Relaxed structures from a DFT study of CH3CN adsorbed on Ni/Si-terminated NiSi(111)

They can include metastable forms and reference structures, such as a clean host or a free molecule. Learned potentials proposed many of the starting structures, and made any amorphous part.

A slab (C2H3NNi42Si48), relaxed in rev-vdW-DF2 with the first 51 atoms held:
96
Lattice="12.2077 0 0 -3.6401 9.4845 0 0 0 25" pbc="T T F"
Si 10.925 0.632 6
Si 5.643 3.794 6
Si 0.36 6.955 6
Ni 10.224 2.833 6.214
Ni 4.942 5.995 6.214
Ni -0.341 9.156 6.214
Si 5.426 0.475 6.349
Si 0.144 3.637 6.349
Si 7.069 6.798 6.349
Si 1.746 1.488 6.425
Si 8.671 4.65 6.425
Si 3.389 7.811 6.425
Ni 3.874 2.291 6.56
Ni -1.409 5.453 6.56
Ni 5.516 8.614 6.56
Si 8.455 1.331 6.774
Si 3.172 4.492 6.774
Si -2.11 7.654 6.774
Ni 6.365 2.25 7.511
Ni 1.083 5.412 7.511
Ni 8.008 8.573 7.511
Ni -0.119 1.743 7.78
Ni 6.806 4.905 7.78
Ni 1.523 8.066 7.78
Si 9.998 2.662 8.517
Si 4.716 5.824 8.517
Si -0.567 8.985 8.517
Ni 2.372 1.702 8.731
Ni 9.297 4.863 8.731
Ni 4.015 8.025 8.731
Si 6.102 0.357 8.942
Si 4.499 2.505 8.866
Si 0.82 3.518 8.942
Si -0.783 5.667 8.866
Si 7.745 6.68 8.942
Si 6.142 8.828 8.866
Ni 8.229 1.16 9.077
Ni 2.947 4.321 9.077
Ni -2.336 7.483 9.077
Si 0.603 0.2 9.291
Si 7.528 3.361 9.291
Si 2.246 6.522 9.291
Ni 10.721 1.119 10.028
Ni 5.438 4.28 10.028
Ni 0.156 7.441 10.028
Ni 4.236 0.612 10.296
Ni -1.046 3.773 10.296
Ni 5.879 6.934 10.296
Si 2.147 1.531 11.033
Si 9.072 4.692 11.033
Si 3.789 7.854 11.033
Ni 6.737 0.56 11.21
Ni 1.436 3.728 11.235
Ni 8.354 6.891 11.273
Si 8.87 1.36 11.41
Si 3.565 4.5 11.398
Si -1.707 7.652 11.421
Si 5.184 2.365 11.471
Si -0.097 5.528 11.512
Si 6.819 8.706 11.461
Ni 0.383 0.007 11.586
Ni 7.313 3.169 11.575
Ni 2.038 6.35 11.597
Si -0.312 2.23 11.793
Si 6.621 5.384 11.767
Si 1.328 8.558 11.777
Ni -0.804 9.445 12.53
Ni 9.781 3.144 12.556
Ni 4.474 6.275 12.551
Ni 3.296 2.568 12.821
Ni 4.932 8.943 12.803
Ni -1.982 5.774 12.882
Si 6.566 0.281 13.601
Si 1.316 3.461 13.639
Ni 5.734 2.499 13.701
Ni 0.517 5.697 13.75
Si 8.157 6.582 13.689
Ni 7.351 8.811 13.702
Si 0.929 0.007 13.939
Si 7.867 3.166 13.939
Si 4.221 4.339 13.937
Ni 6.432 4.986 13.929
Ni 1.142 8.181 13.947
Si 9.518 1.213 14.013
Ni -0.479 1.853 13.981
Si 2.687 6.418 14.13
Si -1.05 7.555 14.052
Si 4.204 0.884 14.223
Si -1.031 4.075 14.227
Si 5.745 7.26 14.236
C 3.647 6.91 15.817
N 4.878 7.234 15.78
H 2.066 7.657 17.046
C 2.845 6.877 17.086
H 2.317 5.914 17.179
H 3.491 7.041 17.958

A slab (C2H3NNi42Si48), relaxed in rev-vdW-DF2 with the first 51 atoms held:
96
Lattice="12.2077 0 0 -3.6401 9.4845 0 0 0 25" pbc="T T F"
Si 10.925 0.632 6
Si 5.643 3.794 6
Si 0.36 6.955 6
Ni 10.224 2.833 6.214
Ni 4.942 5.995 6.214
Ni -0.341 9.156 6.214
Si 5.426 0.475 6.349
Si 0.144 3.637 6.349
Si 7.069 6.798 6.349
Si 1.746 1.488 6.425
Si 8.671 4.65 6.425
Si 3.389 7.811 6.425
Ni 3.874 2.291 6.56
Ni -1.409 5.453 6.56
Ni 5.516 8.614 6.56
Si 8.455 1.331 6.774
Si 3.172 4.492 6.774
Si -2.11 7.654 6.774
Ni 6.365 2.25 7.511
Ni 1.083 5.412 7.511
Ni 8.008 8.573 7.511
Ni -0.119 1.743 7.78
Ni 6.806 4.905 7.78
Ni 1.523 8.066 7.78
Si 9.998 2.662 8.517
Si 4.716 5.824 8.517
Si -0.567 8.985 8.517
Ni 2.372 1.702 8.731
Ni 9.297 4.863 8.731
Ni 4.015 8.025 8.731
Si 6.102 0.357 8.942
Si 4.499 2.505 8.866
Si 0.82 3.518 8.942
Si -0.783 5.667 8.866
Si 7.745 6.68 8.942
Si 6.142 8.828 8.866
Ni 8.229 1.16 9.077
Ni 2.947 4.321 9.077
Ni -2.336 7.483 9.077
Si 0.603 0.2 9.291
Si 7.528 3.361 9.291
Si 2.246 6.522 9.291
Ni 10.721 1.119 10.028
Ni 5.438 4.28 10.028
Ni 0.156 7.441 10.028
Ni 4.236 0.612 10.296
Ni -1.046 3.773 10.296
Ni 5.879 6.934 10.296
Si 2.147 1.531 11.033
Si 9.072 4.692 11.033
Si 3.789 7.854 11.033
Ni 1.458 3.723 11.208
Ni 8.364 6.863 11.22
Ni 6.692 0.564 11.376
Si 8.84 1.345 11.41
Si 3.584 4.505 11.406
Si -1.71 7.648 11.407
Si 5.178 2.375 11.5
Si -0.113 5.52 11.501
Si 6.828 8.688 11.464
Ni 0.379 0.006 11.574
Ni 7.313 3.17 11.596
Ni 2.022 6.324 11.577
Si -0.284 2.234 11.772
Si 6.587 5.392 11.789
Si 1.292 8.521 11.794
Ni 9.799 3.144 12.517
Ni -0.826 9.445 12.514
Ni 4.466 6.285 12.555
Ni 3.28 2.625 12.84
Ni 4.945 8.905 12.803
Ni -2.011 5.781 12.865
Si 1.263 3.471 13.613
Si 8.171 6.64 13.621
Ni 0.414 5.697 13.735
Ni 7.345 8.854 13.721
Ni 5.715 2.515 13.774
Si 6.618 0.029 13.873
Si 9.555 1.205 13.947
Si 7.931 3.471 13.9
Si 0.916 0.019 13.957
Ni -0.481 1.87 13.959
Si 4.2 4.392 14.044
Ni 6.374 5.087 13.99
Si 2.549 6.37 13.953
Ni 1.105 8.175 14.002
Si 4.151 0.885 14.128
Si -1.104 7.576 14.052
Si -1.093 4.062 14.242
Si 5.797 7.274 14.255
N 8.301 2.02 14.899
C 6.993 1.452 15.07
C 6.489 1.532 16.492
H 5.506 1.054 16.611
H 6.408 2.58 16.826
H 7.215 1.03 17.156

A slab (C2H3NNi42Si48), relaxed in rev-vdW-DF2 with the first 51 atoms held:
96
Lattice="12.2077 0 0 -3.6401 9.4845 0 0 0 25" pbc="T T F"
Si 10.925 0.632 6
Si 5.643 3.794 6
Si 0.36 6.955 6
Ni 10.224 2.833 6.214
Ni 4.942 5.995 6.214
Ni -0.341 9.156 6.214
Si 5.426 0.475 6.349
Si 0.144 3.637 6.349
Si 7.069 6.798 6.349
Si 1.746 1.488 6.425
Si 8.671 4.65 6.425
Si 3.389 7.811 6.425
Ni 3.874 2.291 6.56
Ni -1.409 5.453 6.56
Ni 5.516 8.614 6.56
Si 8.455 1.331 6.774
Si 3.172 4.492 6.774
Si -2.11 7.654 6.774
Ni 6.365 2.25 7.511
Ni 1.083 5.412 7.511
Ni 8.008 8.573 7.511
Ni -0.119 1.743 7.78
Ni 6.806 4.905 7.78
Ni 1.523 8.066 7.78
Si 9.998 2.662 8.517
Si 4.716 5.824 8.517
Si -0.567 8.985 8.517
Ni 2.372 1.702 8.731
Ni 9.297 4.863 8.731
Ni 4.015 8.025 8.731
Si 6.102 0.357 8.942
Si 4.499 2.505 8.866
Si 0.82 3.518 8.942
Si -0.783 5.667 8.866
Si 7.745 6.68 8.942
Si 6.142 8.828 8.866
Ni 8.229 1.16 9.077
Ni 2.947 4.321 9.077
Ni -2.336 7.483 9.077
Si 0.603 0.2 9.291
Si 7.528 3.361 9.291
Si 2.246 6.522 9.291
Ni 10.721 1.119 10.028
Ni 5.438 4.28 10.028
Ni 0.156 7.441 10.028
Ni 4.236 0.612 10.296
Ni -1.046 3.773 10.296
Ni 5.879 6.934 10.296
Si 2.147 1.531 11.033
Si 9.072 4.692 11.033
Si 3.789 7.854 11.033
Ni 1.457 3.724 11.208
Ni 8.365 6.864 11.223
Ni 6.705 0.55 11.283
Si 8.841 1.336 11.432
Si 3.586 4.504 11.406
Si -1.708 7.643 11.409
Si 5.193 2.365 11.541
Si -0.113 5.52 11.5
Si 6.834 8.69 11.453
Ni 0.387 0.004 11.567
Ni 7.317 3.171 11.598
Ni 2.021 6.328 11.58
Si -0.288 2.23 11.777
Si 6.581 5.392 11.787
Si 1.304 8.534 11.786
Ni 9.785 3.127 12.521
Ni -0.813 9.444 12.505
Ni 4.458 6.292 12.553
Ni 3.276 2.624 12.847
Ni 4.954 8.903 12.793
Ni -2.017 5.762 12.865
Si 1.261 3.477 13.608
Si 8.164 6.624 13.618
Ni 0.4 5.703 13.739
Ni 7.374 8.85 13.699
Ni 5.653 2.551 13.836
Si 0.939 0.028 13.948
Si 7.93 3.559 13.889
Si 3.027 9.48 13.858
Si 9.561 1.188 13.987
Ni -0.473 1.865 13.962
Si 4.177 4.412 14.048
Ni 6.34 5.125 13.985
Si 2.534 6.351 13.955
Si -1.096 7.578 14.044
Ni 1.124 8.203 13.995
Si 4.107 0.888 14.179
Si -1.094 4.048 14.252
Si 5.798 7.306 14.254
N 6.878 1.417 14.851
C 8.167 1.995 15.08
C 8.478 2.276 16.543
H 9.44 2.796 16.657
H 7.681 2.892 16.989
H 8.528 1.326 17.101

A slab (C2H3NNi42Si48), relaxed in rev-vdW-DF2 with the first 51 atoms held:
96
Lattice="12.2077 0 0 -3.6401 9.4845 0 0 0 25" pbc="T T F"
Si 10.925 0.632 6
Si 5.643 3.794 6
Si 0.36 6.955 6
Ni 10.224 2.833 6.214
Ni 4.942 5.995 6.214
Ni -0.341 9.156 6.214
Si 5.426 0.475 6.349
Si 0.144 3.637 6.349
Si 7.069 6.798 6.349
Si 1.746 1.488 6.425
Si 8.671 4.65 6.425
Si 3.389 7.811 6.425
Ni 3.874 2.291 6.56
Ni -1.409 5.453 6.56
Ni 5.516 8.614 6.56
Si 8.455 1.331 6.774
Si 3.172 4.492 6.774
Si -2.11 7.654 6.774
Ni 6.365 2.25 7.511
Ni 1.083 5.412 7.511
Ni 8.008 8.573 7.511
Ni -0.119 1.743 7.78
Ni 6.806 4.905 7.78
Ni 1.523 8.066 7.78
Si 9.998 2.662 8.517
Si 4.716 5.824 8.517
Si -0.567 8.985 8.517
Ni 2.372 1.702 8.731
Ni 9.297 4.863 8.731
Ni 4.015 8.025 8.731
Si 6.102 0.357 8.942
Si 4.499 2.505 8.866
Si 0.82 3.518 8.942
Si -0.783 5.667 8.866
Si 7.745 6.68 8.942
Si 6.142 8.828 8.866
Ni 8.229 1.16 9.077
Ni 2.947 4.321 9.077
Ni -2.336 7.483 9.077
Si 0.603 0.2 9.291
Si 7.528 3.361 9.291
Si 2.246 6.522 9.291
Ni 10.721 1.119 10.028
Ni 5.438 4.28 10.028
Ni 0.156 7.441 10.028
Ni 4.236 0.612 10.296
Ni -1.046 3.773 10.296
Ni 5.879 6.934 10.296
Si 2.147 1.531 11.033
Si 9.072 4.692 11.033
Si 3.789 7.854 11.033
Ni 6.712 0.552 11.228
Ni 8.364 6.868 11.233
Ni 1.435 3.73 11.252
Si 8.835 1.32 11.399
Si 3.577 4.505 11.418
Si -1.707 7.667 11.414
Si 5.173 2.367 11.492
Si -0.112 5.538 11.48
Si 6.802 8.675 11.493
Ni 7.313 3.167 11.588
Ni 2.015 6.329 11.588
Ni -3.265 9.482 11.571
Si -0.287 2.224 11.794
Si 6.586 5.389 11.794
Si 1.327 8.55 11.795
Ni 9.785 3.098 12.42
Ni -0.799 9.455 12.543
Ni 4.469 6.299 12.555
Ni -2.017 5.767 12.841
Ni 3.297 2.614 12.863
Ni 4.926 8.947 12.9
Si 8.18 6.589 13.632
Si 6.552 0.272 13.655
Ni 5.785 2.522 13.714
Si 1.248 3.421 13.656
Ni 0.412 5.646 13.735
Ni 7.375 8.816 13.729
Si 0.947 0.024 13.94
Si 2.551 6.358 13.945
Si 9.588 1.206 13.975
Ni -0.469 1.831 14.002
Si 7.904 3.354 13.988
Si 4.214 4.388 14.037
Ni 6.4 5.052 13.992
Si -1.074 7.547 14.017
Ni 1.127 8.172 13.976
Si 4.226 0.913 14.214
Si -1.179 4.069 14.186
Si 5.818 7.241 14.258
N 8.946 2.446 15.144
C 10.312 2.889 15.449
C 10.72 2.686 16.878
H -0.433 2.949 17.039
H 10.563 1.64 17.187
H 10.095 3.318 17.535

A slab (C2H3NNi42Si48), relaxed in rev-vdW-DF2 with the first 51 atoms held:
96
Lattice="12.2077 0 0 -3.6401 9.4845 0 0 0 25" pbc="T T F"
Si 10.925 0.632 6
Si 5.643 3.794 6
Si 0.36 6.955 6
Ni 10.224 2.833 6.214
Ni 4.942 5.995 6.214
Ni -0.341 9.156 6.214
Si 5.426 0.475 6.349
Si 0.144 3.637 6.349
Si 7.069 6.798 6.349
Si 1.746 1.488 6.425
Si 8.671 4.65 6.425
Si 3.389 7.811 6.425
Ni 3.874 2.291 6.56
Ni -1.409 5.453 6.56
Ni 5.516 8.614 6.56
Si 8.455 1.331 6.774
Si 3.172 4.492 6.774
Si -2.11 7.654 6.774
Ni 6.365 2.25 7.511
Ni 1.083 5.412 7.511
Ni 8.008 8.573 7.511
Ni -0.119 1.743 7.78
Ni 6.806 4.905 7.78
Ni 1.523 8.066 7.78
Si 9.998 2.662 8.517
Si 4.716 5.824 8.517
Si -0.567 8.985 8.517
Ni 2.372 1.702 8.731
Ni 9.297 4.863 8.731
Ni 4.015 8.025 8.731
Si 6.102 0.357 8.942
Si 4.499 2.505 8.866
Si 0.82 3.518 8.942
Si -0.783 5.667 8.866
Si 7.745 6.68 8.942
Si 6.142 8.828 8.866
Ni 8.229 1.16 9.077
Ni 2.947 4.321 9.077
Ni -2.336 7.483 9.077
Si 0.603 0.2 9.291
Si 7.528 3.361 9.291
Si 2.246 6.522 9.291
Ni 10.721 1.119 10.028
Ni 5.438 4.28 10.028
Ni 0.156 7.441 10.028
Ni 4.236 0.612 10.296
Ni -1.046 3.773 10.296
Ni 5.879 6.934 10.296
Si 2.147 1.531 11.033
Si 9.072 4.692 11.033
Si 3.789 7.854 11.033
Ni 6.716 0.56 11.239
Ni 1.433 3.715 11.245
Ni 8.367 6.877 11.229
Si 8.862 1.349 11.418
Si 3.58 4.495 11.413
Si -1.718 7.67 11.38
Ni 0.366 0.003 11.543
Si 5.171 2.382 11.471
Si -0.13 5.533 11.454
Ni 2.037 6.304 11.546
Si 6.809 8.688 11.495
Ni 7.302 3.167 11.592
Si -0.335 2.221 11.801
Si 6.617 5.388 11.791
Si 1.333 8.529 11.827
Ni 4.507 6.293 12.518
Ni 9.758 3.153 12.561
Ni -0.825 9.436 12.554
Ni 3.278 2.62 12.857
Ni -1.98 5.819 12.904
Ni 4.936 8.932 12.859
Si 6.569 0.308 13.628
Si 1.264 3.424 13.641
Ni 0.495 5.663 13.628
Si 8.207 6.629 13.643
Ni 5.693 2.493 13.736
Ni 7.377 8.857 13.728
Si 0.904 0.203 13.84
Si 2.633 6.316 13.933
Si 9.479 1.238 14.033
Ni -0.553 1.925 14.007
Si 7.836 3.177 13.957
Si 4.237 4.4 14.026
Ni 6.44 5.012 13.98
Si -1.063 7.593 14.013
Ni 1.258 8.144 14.071
Si 4.129 0.913 14.191
Si -1.08 4.13 14.234
Si 5.849 7.218 14.238
N 0.376 9.372 15.626
C -0.253 8.211 15.669
H -0.44 6.326 16.711
C -0.249 7.387 16.925
H 0.705 7.494 17.461
H -1.056 7.751 17.582

A slab (C2H3NNi42Si48), relaxed in rev-vdW-DF2 with the first 51 atoms held:
96
Lattice="12.2077 0 0 -3.6401 9.4845 0 0 0 25" pbc="T T F"
Si 10.925 0.632 6
Si 5.643 3.794 6
Si 0.36 6.955 6
Ni 10.224 2.833 6.214
Ni 4.942 5.995 6.214
Ni -0.341 9.156 6.214
Si 5.426 0.475 6.349
Si 0.144 3.637 6.349
Si 7.069 6.798 6.349
Si 1.746 1.488 6.425
Si 8.671 4.65 6.425
Si 3.389 7.811 6.425
Ni 3.874 2.291 6.56
Ni -1.409 5.453 6.56
Ni 5.516 8.614 6.56
Si 8.455 1.331 6.774
Si 3.172 4.492 6.774
Si -2.11 7.654 6.774
Ni 6.365 2.25 7.511
Ni 1.083 5.412 7.511
Ni 8.008 8.573 7.511
Ni -0.119 1.743 7.78
Ni 6.806 4.905 7.78
Ni 1.523 8.066 7.78
Si 9.998 2.662 8.517
Si 4.716 5.824 8.517
Si -0.567 8.985 8.517
Ni 2.372 1.702 8.731
Ni 9.297 4.863 8.731
Ni 4.015 8.025 8.731
Si 6.102 0.357 8.942
Si 4.499 2.505 8.866
Si 0.82 3.518 8.942
Si -0.783 5.667 8.866
Si 7.745 6.68 8.942
Si 6.142 8.828 8.866
Ni 8.229 1.16 9.077
Ni 2.947 4.321 9.077
Ni -2.336 7.483 9.077
Si 0.603 0.2 9.291
Si 7.528 3.361 9.291
Si 2.246 6.522 9.291
Ni 10.721 1.119 10.028
Ni 5.438 4.28 10.028
Ni 0.156 7.441 10.028
Ni 4.236 0.612 10.296
Ni -1.046 3.773 10.296
Ni 5.879 6.934 10.296
Si 2.147 1.531 11.033
Si 9.072 4.692 11.033
Si 3.789 7.854 11.033
Ni 6.721 0.54 11.22
Ni 8.384 6.885 11.208
Si 8.855 1.325 11.407
Ni 1.409 3.726 11.376
Si 3.558 4.506 11.41
Si -1.699 7.666 11.406
Si 5.185 2.365 11.464
Si -0.105 5.537 11.499
Si 6.812 8.682 11.501
Ni 0.379 0.001 11.577
Ni 7.304 3.167 11.574
Ni 2.031 6.331 11.596
Si -0.35 2.198 11.794
Si 6.641 5.396 11.773
Si 1.304 8.554 11.789
Ni 9.739 3.122 12.514
Ni 4.516 6.305 12.517
Ni -0.816 9.446 12.555
Ni 3.302 2.582 12.803
Ni -2.002 5.787 12.84
Ni 4.914 8.943 12.865
Si 6.528 0.317 13.621
Si 8.188 6.632 13.613
Ni 5.702 2.531 13.721
Ni 7.339 8.858 13.735
Ni 0.433 5.676 13.774
Si 1.335 3.19 13.872
Si 4.272 4.366 13.947
Si 2.649 6.632 13.9
Si 0.906 0.046 13.953
Ni -0.537 1.852 14.002
Si 7.841 3.18 13.957
Ni 6.444 5.031 13.96
Si -1.083 7.553 14.045
Ni 1.091 8.248 13.99
Si 9.462 1.253 14.052
Si -1.132 4.046 14.128
Si 5.832 7.223 14.242
Si 4.154 0.95 14.255
N 3.018 5.181 14.899
C 1.71 4.613 15.069
C 1.203 4.694 16.491
H 0.224 4.209 16.609
H 1.113 5.742 16.821
H 1.932 4.199 17.158
